Relaxed structures from a DFT study of an adlayer of NO on Sc/Si-terminated ScSi(010) (axes c < a < b)

They can include metastable forms and reference structures, such as a clean host or a free molecule. Learned potentials proposed many of the starting structures, and made any amorphous part.

A slab (NOSc32Si32), relaxed in rev-vdW-DF2 with the first 32 atoms held:
66
Lattice="10.8048 0 0 -0.896 10.7675 0 0 0 22.5" pbc="T T F"
Sc 0.619 0.673 6
Sc 6.022 0.673 6
Sc 3.096 3.365 6
Sc 8.499 3.365 6
Sc 0.171 6.057 6
Sc 5.574 6.057 6
Sc 2.648 8.749 6
Sc 8.051 8.749 6
Si 3.321 0.673 6.562
Si 8.723 0.673 6.562
Si 0.395 3.365 6.562
Si 5.798 3.365 6.562
Si 2.873 6.057 6.562
Si 8.275 6.057 6.562
Si -0.053 8.749 6.562
Si 5.35 8.749 6.562
Si 4.559 2.019 8.182
Si 9.961 2.019 8.182
Si 1.634 4.711 8.182
Si 7.036 4.711 8.182
Si 4.111 7.403 8.182
Si 9.514 7.403 8.182
Si 1.186 10.095 8.182
Si 6.588 10.095 8.182
Sc 1.858 2.019 8.744
Sc 7.26 2.019 8.744
Sc 4.335 4.711 8.744
Sc 9.738 4.711 8.744
Sc 1.41 7.403 8.744
Sc 6.812 7.403 8.744
Sc 3.887 10.095 8.744
Sc 9.289 10.095 8.744
Sc 4.523 2.052 10.887
Sc 7.042 4.768 10.944
Sc 1.129 10.084 10.944
Sc 6.608 10.076 10.922
Sc 10.01 2.021 10.952
Sc 1.654 4.692 10.961
Sc 4.113 7.354 10.952
Sc 9.501 7.414 10.958
Si 7.334 2.118 11.398
Si 3.795 10.013 11.398
Si 9.751 4.716 11.498
Si 1.406 7.389 11.498
Si 6.792 7.415 11.546
Si 9.276 10.114 11.546
Si 1.867 1.995 11.554
Si 4.359 4.704 11.554
Si 5.983 0.709 12.601
Si 0.604 0.665 13.231
Si 3.111 3.351 13.197
Si 8.516 3.352 13.169
Si 0.179 6.049 13.179
Si 5.58 6.072 13.231
Si 2.663 8.733 13.169
Si 8.067 8.734 13.158
Sc 3.506 0.662 13.648
Sc 5.824 3.181 13.648
Sc 0.397 3.361 13.613
Sc 8.285 6.04 13.605
Sc 2.877 6.056 13.613
Sc -0.035 8.74 13.605
Sc 8.46 0.615 13.727
Sc 5.386 9.016 13.727
N 5.767 0.907 14.36
O 5.946 10.686 14.97

A slab (NOSc32Si32), relaxed in rev-vdW-DF2 with the first 32 atoms held:
66
Lattice="10.8048 0 0 -0.896 10.7675 0 0 0 22.5" pbc="T T F"
Sc 0.619 0.673 6
Sc 6.022 0.673 6
Sc 3.096 3.365 6
Sc 8.499 3.365 6
Sc 0.171 6.057 6
Sc 5.574 6.057 6
Sc 2.648 8.749 6
Sc 8.051 8.749 6
Si 3.321 0.673 6.562
Si 8.723 0.673 6.562
Si 0.395 3.365 6.562
Si 5.798 3.365 6.562
Si 2.873 6.057 6.562
Si 8.275 6.057 6.562
Si -0.053 8.749 6.562
Si 5.35 8.749 6.562
Si 4.559 2.019 8.182
Si 9.961 2.019 8.182
Si 1.634 4.711 8.182
Si 7.036 4.711 8.182
Si 4.111 7.403 8.182
Si 9.514 7.403 8.182
Si 1.186 10.095 8.182
Si 6.588 10.095 8.182
Sc 1.858 2.019 8.744
Sc 7.26 2.019 8.744
Sc 4.335 4.711 8.744
Sc 9.738 4.711 8.744
Sc 1.41 7.403 8.744
Sc 6.812 7.403 8.744
Sc 3.887 10.095 8.744
Sc 9.289 10.095 8.744
Sc 4.559 2.047 10.932
Sc 9.96 1.995 10.932
Sc 7.008 4.708 10.932
Sc 9.521 7.389 10.949
Sc 1.2 10.087 10.95
Sc 6.612 10.098 10.932
Sc 1.617 4.708 10.954
Sc 4.112 7.42 10.955
Si 1.857 2.014 11.508
Si 7.258 2.02 11.477
Si 4.315 4.729 11.531
Si 9.711 4.689 11.451
Si 1.417 7.396 11.483
Si 6.817 7.404 11.508
Si 3.907 10.123 11.451
Si 9.308 10.078 11.532
Si 6.025 0.678 13.135
Si 8.494 3.361 13.135
Si 0.103 5.97 13.107
Si 2.729 8.824 13.108
Si 0.626 0.655 13.17
Si 3.088 3.378 13.168
Si 5.56 6.064 13.168
Si 8.07 8.743 13.17
Sc 3.332 0.671 13.582
Sc 8.708 0.687 13.579
Sc 0.383 3.356 13.587
Sc 5.812 3.352 13.58
Sc 8.278 6.046 13.582
Sc 5.357 8.762 13.587
Sc 2.738 6.18 13.717
Sc 0.081 8.625 13.776
N 1.563 7.263 14.863
O 0.75 8.013 15.59

A slab (NOSc32Si32), relaxed in rev-vdW-DF2 with the first 32 atoms held:
66
Lattice="10.8048 0 0 -0.896 10.7675 0 0 0 22.5" pbc="T T F"
Sc 0.619 0.673 6
Sc 6.022 0.673 6
Sc 3.096 3.365 6
Sc 8.499 3.365 6
Sc 0.171 6.057 6
Sc 5.574 6.057 6
Sc 2.648 8.749 6
Sc 8.051 8.749 6
Si 3.321 0.673 6.562
Si 8.723 0.673 6.562
Si 0.395 3.365 6.562
Si 5.798 3.365 6.562
Si 2.873 6.057 6.562
Si 8.275 6.057 6.562
Si -0.053 8.749 6.562
Si 5.35 8.749 6.562
Si 4.559 2.019 8.182
Si 9.961 2.019 8.182
Si 1.634 4.711 8.182
Si 7.036 4.711 8.182
Si 4.111 7.403 8.182
Si 9.514 7.403 8.182
Si 1.186 10.095 8.182
Si 6.588 10.095 8.182
Sc 1.858 2.019 8.744
Sc 7.26 2.019 8.744
Sc 4.335 4.711 8.744
Sc 9.738 4.711 8.744
Sc 1.41 7.403 8.744
Sc 6.812 7.403 8.744
Sc 3.887 10.095 8.744
Sc 9.289 10.095 8.744
Sc 9.953 2.032 10.949
Sc 1.662 4.713 10.932
Sc 4.112 7.375 10.932
Sc 9.515 7.426 10.932
Sc 1.163 10.091 10.932
Sc 6.574 10.102 10.949
Sc 4.558 2.001 10.954
Sc 7.053 4.714 10.955
Si 1.853 2.017 11.508
Si 7.253 2.026 11.483
Si 4.355 4.692 11.531
Si 9.764 4.732 11.451
Si 1.412 7.401 11.477
Si 6.813 7.407 11.508
Si 3.868 10.066 11.451
Si 9.271 10.111 11.532
Si 5.941 0.599 13.108
Si 8.567 3.451 13.108
Si 0.176 6.061 13.135
Si 2.645 8.743 13.135
Si 0.601 0.678 13.17
Si 3.11 3.357 13.168
Si 5.582 6.043 13.168
Si 8.044 8.767 13.17
Sc 3.312 0.659 13.587
Sc 0.393 3.376 13.582
Sc 2.859 6.069 13.58
Sc 8.288 6.066 13.587
Sc -0.037 8.734 13.579
Sc 5.339 8.751 13.583
Sc 5.931 3.241 13.717
Sc 8.588 0.796 13.777
N 7.106 2.157 14.863
O 7.918 1.407 15.59

A slab (NOSc32Si32), relaxed in rev-vdW-DF2 with the first 32 atoms held:
66
Lattice="10.8048 0 0 -0.896 10.7675 0 0 0 22.5" pbc="T T F"
Sc 0.619 0.673 6
Sc 6.022 0.673 6
Sc 3.096 3.365 6
Sc 8.499 3.365 6
Sc 0.171 6.057 6
Sc 5.574 6.057 6
Sc 2.648 8.749 6
Sc 8.051 8.749 6
Si 3.321 0.673 6.562
Si 8.723 0.673 6.562
Si 0.395 3.365 6.562
Si 5.798 3.365 6.562
Si 2.873 6.057 6.562
Si 8.275 6.057 6.562
Si -0.053 8.749 6.562
Si 5.35 8.749 6.562
Si 4.559 2.019 8.182
Si 9.961 2.019 8.182
Si 1.634 4.711 8.182
Si 7.036 4.711 8.182
Si 4.111 7.403 8.182
Si 9.514 7.403 8.182
Si 1.186 10.095 8.182
Si 6.588 10.095 8.182
Sc 1.858 2.019 8.744
Sc 7.26 2.019 8.744
Sc 4.335 4.711 8.744
Sc 9.738 4.711 8.744
Sc 1.41 7.403 8.744
Sc 6.812 7.403 8.744
Sc 3.887 10.095 8.744
Sc 9.289 10.095 8.744
Sc 4.553 1.962 10.944
Sc 7.072 4.678 10.887
Sc 4.091 7.421 10.922
Sc 9.57 7.413 10.944
Sc 9.941 2.038 10.961
Sc 1.586 4.708 10.952
Sc 1.199 10.083 10.958
Sc 6.587 10.143 10.952
Si 4.262 4.612 11.398
Si 6.905 7.485 11.398
Si 1.845 2.014 11.498
Si 1.424 7.383 11.547
Si 3.908 10.082 11.546
Si 9.294 10.108 11.498
Si 7.236 2.026 11.554
Si 9.729 4.734 11.554
Si 5.612 6.022 12.601
Si 0.612 0.68 13.179
Si 6.015 0.657 13.231
Si 3.08 3.378 13.169
Si 8.485 3.378 13.198
Si 0.187 6.065 13.231
Si 2.633 8.764 13.158
Si 8.037 8.764 13.168
Sc 3.31 0.69 13.605
Sc 8.719 0.673 13.613
Sc 0.395 3.369 13.613
Sc 5.772 3.547 13.647
Sc 8.091 6.067 13.648
Sc -0.07 8.758 13.605
Sc 3.139 6.116 13.731
Sc 5.313 8.481 13.729
N 5.832 5.818 14.357
O 4.75 6.817 14.973

A slab (NOSc32Si32), relaxed in rev-vdW-DF2 with the first 32 atoms held:
66
Lattice="10.8048 0 0 -0.896 10.7675 0 0 0 22.5" pbc="T T F"
Sc 0.619 0.673 6
Sc 6.022 0.673 6
Sc 3.096 3.365 6
Sc 8.499 3.365 6
Sc 0.171 6.057 6
Sc 5.574 6.057 6
Sc 2.648 8.749 6
Sc 8.051 8.749 6
Si 3.321 0.673 6.562
Si 8.723 0.673 6.562
Si 0.395 3.365 6.562
Si 5.798 3.365 6.562
Si 2.873 6.057 6.562
Si 8.275 6.057 6.562
Si -0.053 8.749 6.562
Si 5.35 8.749 6.562
Si 4.559 2.019 8.182
Si 9.961 2.019 8.182
Si 1.634 4.711 8.182
Si 7.036 4.711 8.182
Si 4.111 7.403 8.182
Si 9.514 7.403 8.182
Si 1.186 10.095 8.182
Si 6.588 10.095 8.182
Sc 1.858 2.019 8.744
Sc 7.26 2.019 8.744
Sc 4.335 4.711 8.744
Sc 9.738 4.711 8.744
Sc 1.41 7.403 8.744
Sc 6.812 7.403 8.744
Sc 3.887 10.095 8.744
Sc 9.289 10.095 8.744
Sc 4.539 2.038 10.881
Sc 1.629 4.716 10.932
Sc 7.035 4.723 10.939
Sc 9.542 7.377 10.915
Sc 1.174 10.095 10.939
Sc 9.952 1.999 10.962
Sc 4.13 7.414 10.961
Sc 6.598 10.086 10.972
Si 1.836 2.013 11.5
Si 7.251 2.072 11.48
Si 4.339 4.733 11.5
Si 9.731 4.685 11.504
Si 1.435 7.411 11.504
Si 6.82 7.387 11.493
Si 3.833 10.1 11.48
Si 9.306 10.089 11.493
Si 6.027 0.668 12.93
Si 8.183 8.627 13.033
Si 3.032 3.425 13.085
Si 0.603 0.657 13.179
Si 8.492 3.315 13.179
Si 0.187 6.042 13.163
Si 5.588 6.075 13.179
Si 2.698 8.76 13.178
Sc 0.375 3.352 13.601
Sc 8.296 6.008 13.593
Sc 2.884 6.079 13.601
Sc -0.002 8.731 13.593
Sc 3.425 0.784 13.685
Sc 5.695 3.253 13.685
Sc 8.598 0.391 13.896
Sc 5.62 8.898 13.897
N 5.261 1.374 14.342
O 6.594 10.09 15.059

A slab (N4O4Sc32Si32), relaxed in rev-vdW-DF2 with the first 32 atoms held:
72
Lattice="10.8048 0 0 -0.896 10.7675 0 0 0 22.5" pbc="T T F"
Sc 0.619 0.673 6
Sc 6.022 0.673 6
Sc 3.096 3.365 6
Sc 8.499 3.365 6
Sc 0.171 6.057 6
Sc 5.574 6.057 6
Sc 2.648 8.749 6
Sc 8.051 8.749 6
Si 3.321 0.673 6.562
Si 8.723 0.673 6.562
Si 0.395 3.365 6.562
Si 5.798 3.365 6.562
Si 2.873 6.057 6.562
Si 8.275 6.057 6.562
Si -0.053 8.749 6.562
Si 5.35 8.749 6.562
Si 4.559 2.019 8.182
Si 9.961 2.019 8.182
Si 1.634 4.711 8.182
Si 7.036 4.711 8.182
Si 4.111 7.403 8.182
Si 9.514 7.403 8.182
Si 1.186 10.095 8.182
Si 6.588 10.095 8.182
Sc 1.858 2.019 8.744
Sc 7.26 2.019 8.744
Sc 4.335 4.711 8.744
Sc 9.738 4.711 8.744
Sc 1.41 7.403 8.744
Sc 6.812 7.403 8.744
Sc 3.887 10.095 8.744
Sc 9.289 10.095 8.744
Sc 9.971 2.02 10.941
Sc 1.159 10.077 10.928
Sc 6.583 10.09 10.945
Sc 4.546 2.051 11.009
Sc 1.656 4.691 11.007
Sc 7.036 4.73 11.019
Sc 4.125 7.389 11.01
Sc 9.513 7.376 10.953
Si 4.348 4.746 11.274
Si 1.837 1.995 11.45
Si 9.279 10.099 11.435
Si 7.305 2.069 11.476
Si 1.399 7.394 11.545
Si 6.815 7.414 11.473
Si 3.805 10.033 11.452
Si 9.75 4.677 11.568
Si 6 0.641 12.806
Si 3.24 3.524 12.99
Si 8.144 8.755 13.007
Si 0.52 0.601 13.09
Si 5.497 5.874 13.098
Si 8.546 3.343 13.198
Si 0.148 6.026 13.208
Si 2.677 8.796 13.205
Sc -0.047 8.731 13.622
Sc 3.223 0.805 13.676
Sc 8.523 0.564 13.781
Sc 0.682 3.22 13.783
Sc 2.851 6.108 13.779
Sc 8.135 6.083 13.79
Sc 5.571 8.711 13.909
Sc 5.668 2.886 14.239
N 4.412 4.678 14.177
N 2.576 2.692 14.525
N 6.22 6.837 14.513
N 6.511 0.941 14.565
O 6.152 10.465 15.071
O 3.757 2.145 15.155
O 3.764 5.252 15.312
O 6.995 6.099 15.422

A slab (N4O4Sc32Si32), relaxed in rev-vdW-DF2 with the first 32 atoms held:
72
Lattice="10.8048 0 0 -0.896 10.7675 0 0 0 22.5" pbc="T T F"
Sc 0.619 0.673 6
Sc 6.022 0.673 6
Sc 3.096 3.365 6
Sc 8.499 3.365 6
Sc 0.171 6.057 6
Sc 5.574 6.057 6
Sc 2.648 8.749 6
Sc 8.051 8.749 6
Si 3.321 0.673 6.562
Si 8.723 0.673 6.562
Si 0.395 3.365 6.562
Si 5.798 3.365 6.562
Si 2.873 6.057 6.562
Si 8.275 6.057 6.562
Si -0.053 8.749 6.562
Si 5.35 8.749 6.562
Si 4.559 2.019 8.182
Si 9.961 2.019 8.182
Si 1.634 4.711 8.182
Si 7.036 4.711 8.182
Si 4.111 7.403 8.182
Si 9.514 7.403 8.182
Si 1.186 10.095 8.182
Si 6.588 10.095 8.182
Sc 1.858 2.019 8.744
Sc 7.26 2.019 8.744
Sc 4.335 4.711 8.744
Sc 9.738 4.711 8.744
Sc 1.41 7.403 8.744
Sc 6.812 7.403 8.744
Sc 3.887 10.095 8.744
Sc 9.289 10.095 8.744
Sc 9.959 2.02 10.95
Sc 9.491 7.391 10.929
Sc 1.198 10.099 10.937
Sc 6.616 10.12 10.945
Sc 4.551 2.068 11.045
Sc 1.617 4.678 10.996
Sc 6.995 4.726 11.014
Sc 4.13 7.404 10.981
Si 4.295 4.709 11.277
Si 1.36 7.357 11.443
Si 9.3 10.075 11.438
Si 1.862 1.996 11.475
Si 9.717 4.717 11.519
Si 6.823 7.44 11.461
Si 3.981 10.19 11.493
Si 7.245 2.03 11.58
Si 2.701 8.76 12.767
Si 0.553 0.628 13.004
Si 5.309 5.992 12.989
Si 3.179 3.541 13.126
Si 0.088 6.071 13.145
Si 8.161 8.796 13.098
Si 8.569 3.347 13.151
Si 6.003 0.674 13.296
Sc 8.74 0.665 13.635
Sc 8.057 6.073 13.715
Sc 0.546 3.291 13.767
Sc 5.522 8.51 13.78
Sc 0.186 8.817 13.761
Sc 3.124 0.663 13.913
Sc 5.962 3.55 13.906
N 4.196 4.808 14.126
Sc 2.661 6.328 14.121
N 2.478 2.538 14.525
N 6.123 6.67 14.54
N 2.348 8.481 14.515
O 1.632 9.66 15.04
O 6.684 5.478 15.119
O 1.58 3.14 15.432
O 3.717 5.262 15.394

A slab (N4O4Sc32Si32), relaxed in rev-vdW-DF2 with the first 32 atoms held:
72
Lattice="10.8048 0 0 -0.896 10.7675 0 0 0 22.5" pbc="T T F"
Sc 0.619 0.673 6
Sc 6.022 0.673 6
Sc 3.096 3.365 6
Sc 8.499 3.365 6
Sc 0.171 6.057 6
Sc 5.574 6.057 6
Sc 2.648 8.749 6
Sc 8.051 8.749 6
Si 3.321 0.673 6.562
Si 8.723 0.673 6.562
Si 0.395 3.365 6.562
Si 5.798 3.365 6.562
Si 2.873 6.057 6.562
Si 8.275 6.057 6.562
Si -0.053 8.749 6.562
Si 5.35 8.749 6.562
Si 4.559 2.019 8.182
Si 9.961 2.019 8.182
Si 1.634 4.711 8.182
Si 7.036 4.711 8.182
Si 4.111 7.403 8.182
Si 9.514 7.403 8.182
Si 1.186 10.095 8.182
Si 6.588 10.095 8.182
Sc 1.858 2.019 8.744
Sc 7.26 2.019 8.744
Sc 4.335 4.711 8.744
Sc 9.738 4.711 8.744
Sc 1.41 7.403 8.744
Sc 6.812 7.403 8.744
Sc 3.887 10.095 8.744
Sc 9.289 10.095 8.744
Sc 1.684 4.652 10.934
Sc 9.468 7.434 10.911
Sc 4.546 2.047 10.975
Sc 9.992 1.954 11.012
Sc 7.006 4.726 10.96
Sc 4.162 7.373 10.969
Sc 1.139 10.128 10.957
Sc 6.627 10.08 11.025
Si 1.44 7.443 11.301
Si 3.91 10.146 11.316
Si 7.314 2.084 11.428
Si 9.673 4.63 11.355
Si 1.853 2.004 11.63
Si 4.34 4.712 11.588
Si 6.818 7.392 11.605
Si 9.297 10.083 11.66
Si 0.168 6.054 12.607
Si 2.648 8.769 12.762
Si 5.994 0.67 12.862
Si 8.577 3.369 13.137
Si 3.142 3.339 13.216
Si 5.611 6.011 13.21
Si 0.636 0.637 13.315
Si 8.072 8.678 13.252
Sc 8.505 5.983 13.714
Sc 3.499 0.563 13.758
Sc 5.974 3.28 13.755
Sc 0.411 3.655 13.811
Sc 0.157 8.466 13.81
Sc 2.682 6.174 13.943
Sc 5.141 8.733 13.965
Sc 8.42 0.636 14.066
N -0.113 6.136 14.379
N 2.175 8.297 14.479
N 4.438 10.755 14.512
N 7.354 2.413 14.863
O 0.973 5.288 15.021
O 3.375 7.762 15.096
O 5.629 10.327 15.162
O 8.273 1.887 15.655

A slab (N6O6Sc32Si32), relaxed in rev-vdW-DF2 with the first 32 atoms held:
76
Lattice="10.8048 0 0 -0.896 10.7675 0 0 0 22.5" pbc="T T F"
Sc 0.619 0.673 6
Sc 6.022 0.673 6
Sc 3.096 3.365 6
Sc 8.499 3.365 6
Sc 0.171 6.057 6
Sc 5.574 6.057 6
Sc 2.648 8.749 6
Sc 8.051 8.749 6
Si 3.321 0.673 6.562
Si 8.723 0.673 6.562
Si 0.395 3.365 6.562
Si 5.798 3.365 6.562
Si 2.873 6.057 6.562
Si 8.275 6.057 6.562
Si -0.053 8.749 6.562
Si 5.35 8.749 6.562
Si 4.559 2.019 8.182
Si 9.961 2.019 8.182
Si 1.634 4.711 8.182
Si 7.036 4.711 8.182
Si 4.111 7.403 8.182
Si 9.514 7.403 8.182
Si 1.186 10.095 8.182
Si 6.588 10.095 8.182
Sc 1.858 2.019 8.744
Sc 7.26 2.019 8.744
Sc 4.335 4.711 8.744
Sc 9.738 4.711 8.744
Sc 1.41 7.403 8.744
Sc 6.812 7.403 8.744
Sc 3.887 10.095 8.744
Sc 9.289 10.095 8.744
Sc 4.179 7.433 10.945
Sc 9.502 7.404 10.916
Sc 9.924 2 11.004
Sc 1.586 4.672 10.98
Sc 6.969 4.696 11.039
Sc 1.241 10.119 10.975
Sc 6.63 10.126 10.997
Sc 4.559 2.051 11.057
Si 4.294 4.731 11.271
Si 9.633 4.658 11.439
Si 1.444 7.425 11.401
Si 1.831 2.008 11.501
Si 7.247 2.021 11.477
Si 6.849 7.417 11.494
Si 9.336 10.082 11.489
Si 3.971 10.171 11.474
Si 0.091 6.061 12.755
Si 2.787 8.695 12.852
Si 3.084 3.617 13.009
Si 5.288 6.032 13.013
Si 0.558 0.655 13.085
Si 8.182 8.769 13.109
Si 5.986 0.79 13.304
Si 8.31 3.36 13.27
Sc 5.54 8.622 13.792
Sc 8.642 0.742 13.881
Sc 0.479 3.414 13.947
Sc 8.143 6.049 13.902
Sc 0.221 8.744 13.851
Sc 3.229 0.756 14.024
N 3.999 5.016 14.027
N 7.072 2.166 14.394
N 2.523 2.733 14.5
N -0.196 6.282 14.489
N 6.121 6.681 14.516
Sc 2.223 6.19 14.643
N 2.313 8.386 14.572
Sc 5.426 3.669 14.855
O 1.665 9.612 15.077
O 0.591 5.134 15.232
O 3.702 2.374 15.303
O 6.612 5.524 15.258
O 7.781 1.552 15.49
O 3.825 5.187 15.464

A slab (N6O6Sc32Si32), relaxed in rev-vdW-DF2 with the first 32 atoms held:
76
Lattice="10.8048 0 0 -0.896 10.7675 0 0 0 22.5" pbc="T T F"
Sc 0.619 0.673 6
Sc 6.022 0.673 6
Sc 3.096 3.365 6
Sc 8.499 3.365 6
Sc 0.171 6.057 6
Sc 5.574 6.057 6
Sc 2.648 8.749 6
Sc 8.051 8.749 6
Si 3.321 0.673 6.562
Si 8.723 0.673 6.562
Si 0.395 3.365 6.562
Si 5.798 3.365 6.562
Si 2.873 6.057 6.562
Si 8.275 6.057 6.562
Si -0.053 8.749 6.562
Si 5.35 8.749 6.562
Si 4.559 2.019 8.182
Si 9.961 2.019 8.182
Si 1.634 4.711 8.182
Si 7.036 4.711 8.182
Si 4.111 7.403 8.182
Si 9.514 7.403 8.182
Si 1.186 10.095 8.182
Si 6.588 10.095 8.182
Sc 1.858 2.019 8.744
Sc 7.26 2.019 8.744
Sc 4.335 4.711 8.744
Sc 9.738 4.711 8.744
Sc 1.41 7.403 8.744
Sc 6.812 7.403 8.744
Sc 3.887 10.095 8.744
Sc 9.289 10.095 8.744
Sc 10.015 2.033 10.947
Sc 1.671 4.666 11.046
Sc 7.012 4.757 11.028
Sc 9.465 7.395 10.953
Sc 1.211 10.08 10.986
Sc 6.555 10.112 10.996
Sc 4.579 2.045 11.059
Sc 4.088 7.383 11.052
Si 4.342 4.712 11.346
Si 3.882 10.102 11.264
Si 1.886 1.98 11.486
Si 7.304 2.065 11.479
Si 9.744 4.717 11.476
Si 1.359 7.364 11.475
Si 6.786 7.444 11.487
Si 9.283 10.098 11.479
Si 0.616 0.604 13.041
Si 5.855 0.597 13.022
Si 2.823 8.822 13.017
Si 8.613 3.426 13.088
Si 0.088 5.986 13.101
Si 8.06 8.809 13.051
Si 3.278 3.429 13.198
Si 5.412 5.993 13.154
Sc 8.623 0.724 13.696
Sc 0.037 8.695 13.698
Sc 0.619 3.245 13.847
Sc 8.085 6.144 13.823
Sc 6.005 3.203 13.919
N 3.899 10.093 14.019
Sc 2.743 6.187 14.052
N 4.385 4.695 14.255
N 6.674 1.275 14.547
N 2.561 2.38 14.54
N 6.153 6.966 14.523
N 1.974 8.171 14.523
Sc 3.006 0.271 14.674
Sc 5.673 9.105 14.662
O 7.397 0.227 15.265
O 1.245 9.202 15.276
O 3.785 5.22 15.435
O 6.929 6.156 15.423
O 1.671 3.011 15.481
O 3.905 10.068 15.47

A slab (N8O8Sc32Si32), relaxed in rev-vdW-DF2 with the first 32 atoms held:
80
Lattice="10.8048 0 0 -0.896 10.7675 0 0 0 22.5" pbc="T T F"
Sc 0.619 0.673 6
Sc 6.022 0.673 6
Sc 3.096 3.365 6
Sc 8.499 3.365 6
Sc 0.171 6.057 6
Sc 5.574 6.057 6
Sc 2.648 8.749 6
Sc 8.051 8.749 6
Si 3.321 0.673 6.562
Si 8.723 0.673 6.562
Si 0.395 3.365 6.562
Si 5.798 3.365 6.562
Si 2.873 6.057 6.562
Si 8.275 6.057 6.562
Si -0.053 8.749 6.562
Si 5.35 8.749 6.562
Si 4.559 2.019 8.182
Si 9.961 2.019 8.182
Si 1.634 4.711 8.182
Si 7.036 4.711 8.182
Si 4.111 7.403 8.182
Si 9.514 7.403 8.182
Si 1.186 10.095 8.182
Si 6.588 10.095 8.182
Sc 1.858 2.019 8.744
Sc 7.26 2.019 8.744
Sc 4.335 4.711 8.744
Sc 9.738 4.711 8.744
Sc 1.41 7.403 8.744
Sc 6.812 7.403 8.744
Sc 3.887 10.095 8.744
Sc 9.289 10.095 8.744
Sc 4.561 2.03 10.999
Sc 9.952 2.018 11.001
Sc 1.624 4.71 11.001
Sc 7.038 4.721 11
Sc 4.102 7.401 11
Sc 9.515 7.413 11
Sc 1.188 10.105 10.999
Sc 6.579 10.094 11.001
Si 1.873 2.018 11.406
Si 7.263 2.006 11.407
Si 4.35 4.71 11.407
Si 9.74 4.698 11.407
Si 1.412 7.39 11.408
Si 6.827 7.402 11.408
Si 3.89 10.081 11.408
Si 9.305 10.094 11.407
Si 0.631 0.72 12.86
Si 5.977 0.66 12.861
Si 3.108 3.411 12.86
Si 8.455 3.35 12.862
Si 0.127 6.042 12.862
Si 5.585 6.103 12.861
Si 2.604 8.735 12.862
Si 8.062 8.796 12.861
Sc 3.868 1.368 14.544
Sc 6.345 4.06 14.545
Sc 8.822 6.752 14.546
Sc 0.494 9.444 14.544
Sc 8.065 0.06 14.553
Sc 10.543 2.75 14.554
Sc 2.216 5.44 14.553
Sc 4.691 8.133 14.553
N 5.9 0.535 14.666
N 0.745 0.799 14.666
N 8.375 3.225 14.667
N 3.222 3.491 14.666
N 0.046 5.916 14.666
N 5.699 6.184 14.667
N 2.524 8.609 14.667
N 8.177 8.876 14.667
O 2.114 0.467 15.228
O 8.815 1.885 15.23
O 4.591 3.159 15.23
O 0.487 4.575 15.226
O 7.067 5.851 15.23
O 2.962 7.267 15.225
O 9.546 8.543 15.23
O 5.44 9.96 15.225

A slab (N8O8Sc32Si32), relaxed in rev-vdW-DF2 with the first 32 atoms held:
80
Lattice="10.8048 0 0 -0.896 10.7675 0 0 0 22.5" pbc="T T F"
Sc 0.619 0.673 6
Sc 6.022 0.673 6
Sc 3.096 3.365 6
Sc 8.499 3.365 6
Sc 0.171 6.057 6
Sc 5.574 6.057 6
Sc 2.648 8.749 6
Sc 8.051 8.749 6
Si 3.321 0.673 6.562
Si 8.723 0.673 6.562
Si 0.395 3.365 6.562
Si 5.798 3.365 6.562
Si 2.873 6.057 6.562
Si 8.275 6.057 6.562
Si -0.053 8.749 6.562
Si 5.35 8.749 6.562
Si 4.559 2.019 8.182
Si 9.961 2.019 8.182
Si 1.634 4.711 8.182
Si 7.036 4.711 8.182
Si 4.111 7.403 8.182
Si 9.514 7.403 8.182
Si 1.186 10.095 8.182
Si 6.588 10.095 8.182
Sc 1.858 2.019 8.744
Sc 7.26 2.019 8.744
Sc 4.335 4.711 8.744
Sc 9.738 4.711 8.744
Sc 1.41 7.403 8.744
Sc 6.812 7.403 8.744
Sc 3.887 10.095 8.744
Sc 9.289 10.095 8.744
Sc 9.932 2.024 10.899
Sc 4.541 2.01 11.021
Sc 1.636 4.697 10.997
Sc 7.014 4.73 11.011
Sc 4.092 7.409 10.966
Sc 9.502 7.398 11.018
Sc 1.159 10.116 10.992
Sc 6.574 10.074 10.969
Si 7.26 1.977 11.369
Si 4.343 4.708 11.429
Si 9.746 4.66 11.431
Si 1.423 7.374 11.433
Si 6.819 7.41 11.428
Si 9.259 10.103 11.351
Si 1.817 2.032 11.491
Si 3.895 10.045 11.463
Si 0.517 0.642 12.847
Si 6.021 0.679 12.869
Si 8.4 3.338 12.868
Si 3.175 3.383 12.937
Si 0.118 6.04 12.872
Si 5.532 6.182 12.896
Si 2.48 8.82 12.899
Si 8.116 8.824 12.923
Sc 0.014 2.966 14.215
Sc 8.559 0.431 14.375
Sc 2.442 5.659 14.437
Sc 4.892 8.499 14.402
N 0.167 0.921 14.527
N 6.237 0.617 14.646
N 8.689 2.792 14.559
N 5.886 6.487 14.65
N 3.454 3.735 14.691
N 0.237 5.92 14.67
N 2.726 8.738 14.656
N 8.505 9.144 14.689
Sc 6.69 4.382 14.783
Sc 9.193 7.072 14.786
Sc 4.309 1.628 14.93
O 7.346 6.306 14.957
Sc 0.801 10.207 14.997
O 9.947 8.887 15.086
O 4.862 3.577 15.193
O 0.811 4.665 15.224
O 3.273 7.441 15.179
O 5.998 10.166 15.185
O 8.189 3.504 15.737
O 2.939 0.655 15.765
